Relaxed structures from a DFT study of ClF3 adsorbed on a free sheet of graphene

They can include metastable forms and reference structures, such as a clean host or a free molecule. Learned potentials proposed many of the starting structures, and made any amorphous part.

A slab (C50ClF3), relaxed in r2SCAN+rVV10 with the first atom held:
54
Lattice="12.2736 0 0 -6.1368 10.6293 0 0 0 21" pbc="T T F"
C 0 0 5.001
C 2.459 8.506 4.947
C 2.455 0 4.981
C 4.909 0 4.961
C 7.365 0 4.955
C 9.82 0 4.973
C 0 1.417 4.991
C 2.455 1.417 4.978
C 4.91 1.417 4.963
C 7.365 1.417 4.961
C 9.82 1.417 4.975
C -1.227 2.126 4.981
C 1.227 2.126 4.981
C 3.682 2.126 4.967
C 6.137 2.126 4.962
C 8.592 2.126 4.966
C -1.227 3.543 4.971
C 1.228 3.543 4.969
C 3.683 3.543 4.963
C 6.137 3.543 4.963
C 8.593 3.543 4.966
C -2.454 4.252 4.966
C 0 4.251 4.965
C 2.455 4.251 4.961
C 4.91 4.252 4.962
C 7.365 4.252 4.964
C -2.453 5.67 4.963
C 0 5.668 4.956
C 2.455 5.668 4.954
C 4.91 5.669 4.961
C 7.365 5.67 4.966
C -3.681 6.378 4.966
C -1.227 6.378 4.958
C 1.227 6.374 4.952
C 3.683 6.378 4.955
C 6.137 6.378 4.966
C -3.682 7.795 4.971
C -1.228 7.795 4.956
C 1.227 7.795 4.959
C 3.684 7.796 4.954
C 6.137 7.795 4.975
C -4.909 8.504 4.981
C -2.455 8.504 4.965
C -0.003 8.505 4.951
C 4.91 8.504 4.973
C -4.909 9.921 4.991
C -2.455 9.921 4.968
C -0.001 9.921 4.953
C 2.457 9.922 4.954
C 4.91 9.921 4.986
F -0.023 7.056 7.819
Cl 1.475 7.934 7.82
F 2.968 8.809 7.942
F 1.426 7.903 9.479

A slab (C50ClF3), relaxed in r2SCAN+rVV10 with the first atom held:
54
Lattice="12.2736 0 0 -6.1368 10.6293 0 0 0 21" pbc="T T F"
C 0 0 5.001
C 2.455 4.252 4.937
C 0 5.67 4.936
C 2.455 5.669 4.923
C 1.227 6.378 4.922
C 3.682 6.377 4.941
C 1.227 7.794 4.94
C 2.455 0 4.99
C 4.91 0 4.98
C 7.364 -0.001 4.975
C 9.819 0 4.985
C 0 1.417 4.99
C 2.455 1.418 4.981
C 4.91 1.417 4.979
C 7.364 1.417 4.981
C 9.819 1.417 4.987
C -1.227 2.126 4.984
C 1.228 2.126 4.977
C 3.682 2.127 4.972
C 6.137 2.126 4.978
C 8.591 2.126 4.983
C -1.227 3.544 4.971
C 1.228 3.544 4.954
C 3.682 3.543 4.956
C 6.136 3.543 4.975
C 8.592 3.543 4.98
C -2.454 4.252 4.974
C 0 4.253 4.952
C 4.909 4.252 4.963
C 7.364 4.252 4.979
C -2.454 5.669 4.969
C 4.909 5.669 4.96
C 7.364 5.669 4.979
C -3.682 6.378 4.979
C -1.227 6.378 4.955
C 6.136 6.377 4.975
C -3.682 7.795 4.984
C -1.227 7.794 4.963
C 3.682 7.794 4.955
C 6.137 7.795 4.983
C -4.91 8.503 4.991
C -2.454 8.503 4.979
C 0.001 8.502 4.958
C 2.454 8.503 4.953
C 4.909 8.503 4.978
C -4.909 9.921 4.997
C -2.454 9.92 4.984
C 0 9.92 4.972
C 2.455 9.92 4.972
C 4.909 9.92 4.991
F 2.39 6.992 7.805
F 3.052 4.665 8.049
F 0.043 6.403 8.045
Cl 1.522 5.489 8.078

A slab (C50ClF3), relaxed in r2SCAN+rVV10 with the first atom held:
54
Lattice="12.2736 0 0 -6.1368 10.6293 0 0 0 21" pbc="T T F"
C 0 0 5.001
C 7.365 1.417 4.938
C 6.137 2.125 4.949
C 8.592 2.125 4.94
C 2.455 0 4.997
C 4.91 0 4.975
C 7.364 0 4.954
C 9.819 0 4.971
C 0 1.417 4.995
C 2.455 1.417 4.994
C 4.91 1.417 4.967
C 9.819 1.417 4.96
C -1.228 2.126 4.979
C 1.227 2.125 4.997
C 3.683 2.125 4.983
C -1.228 3.543 4.979
C 1.227 3.543 4.993
C 3.683 3.542 4.984
C 6.138 3.541 4.962
C 8.593 3.542 4.951
C -2.454 4.251 4.969
C 0 4.251 4.989
C 2.455 4.251 4.991
C 4.91 4.251 4.979
C 7.365 4.25 4.963
C -2.454 5.668 4.982
C 0 5.669 4.99
C 2.455 5.669 4.991
C 4.91 5.668 4.987
C 7.365 5.668 4.98
C -3.682 6.377 4.986
C -1.227 6.377 4.988
C 1.227 6.378 4.99
C 3.682 6.377 4.99
C 6.137 6.377 4.988
C -3.681 7.794 4.994
C -1.227 7.795 4.989
C 1.228 7.795 4.985
C 3.682 7.795 4.989
C 6.137 7.795 4.996
C -4.909 8.503 4.999
C -2.454 8.503 4.992
C 0 8.504 4.983
C 2.455 8.504 4.982
C 4.909 8.504 4.994
C -4.909 9.921 5.002
C -2.454 9.921 4.99
C 0.001 9.921 4.971
C 2.455 9.921 4.967
C 4.909 9.921 4.991
F 8.526 0.811 7.828
F 6.173 1.378 8.052
Cl 7.644 2.304 8.091
F 9.167 3.142 8.071

A slab (C50ClF3), relaxed in r2SCAN+rVV10 with the first atom held:
54
Lattice="12.2736 0 0 -6.1368 10.6293 0 0 0 21" pbc="T T F"
C 0 0 5.001
C 2.455 0 5.005
C 4.909 0 4.992
C 7.363 -0.001 4.987
C 9.819 0 4.998
C 0 1.417 5.005
C 2.455 1.417 5.009
C 4.909 1.417 5.007
C 7.364 1.417 5.005
C 9.819 1.417 5.006
C -1.227 2.126 5.008
C 1.228 2.126 5.009
C 3.682 2.126 5.012
C 6.136 2.126 5.011
C 8.591 2.126 5.01
C -1.227 3.544 5.008
C 1.227 3.544 5.008
C 3.682 3.543 5.015
C 6.137 3.543 5.018
C 8.592 3.543 5.015
C -2.455 4.252 5.011
C 0 4.253 5.003
C 2.455 4.253 5.008
C 4.909 4.252 5.017
C 7.364 4.252 5.018
C -2.454 5.67 5.006
C 0 5.67 4.989
C 2.454 5.67 4.997
C 4.909 5.67 5.013
C 7.364 5.669 5.017
C -3.682 6.378 5.011
C -1.227 6.378 4.99
C 1.227 6.378 4.979
C 3.682 6.378 5
C 6.137 6.378 5.014
C -3.681 7.795 5.006
C -1.227 7.795 4.98
C 1.227 7.795 4.963
C 3.682 7.795 4.99
C 6.137 7.795 5.008
C -4.909 8.504 5.008
C -2.454 8.504 4.995
C 0 8.503 4.963
C 2.454 8.503 4.973
C 4.909 8.503 5
C -4.909 9.921 5.005
C -2.454 9.921 4.998
C -0.001 9.92 4.975
C 2.454 9.919 4.985
C 4.909 9.92 4.999
F 0.072 7.183 7.849
F 2.415 7.789 8.089
Cl 0.929 8.692 8.118
F -0.607 9.505 8.087
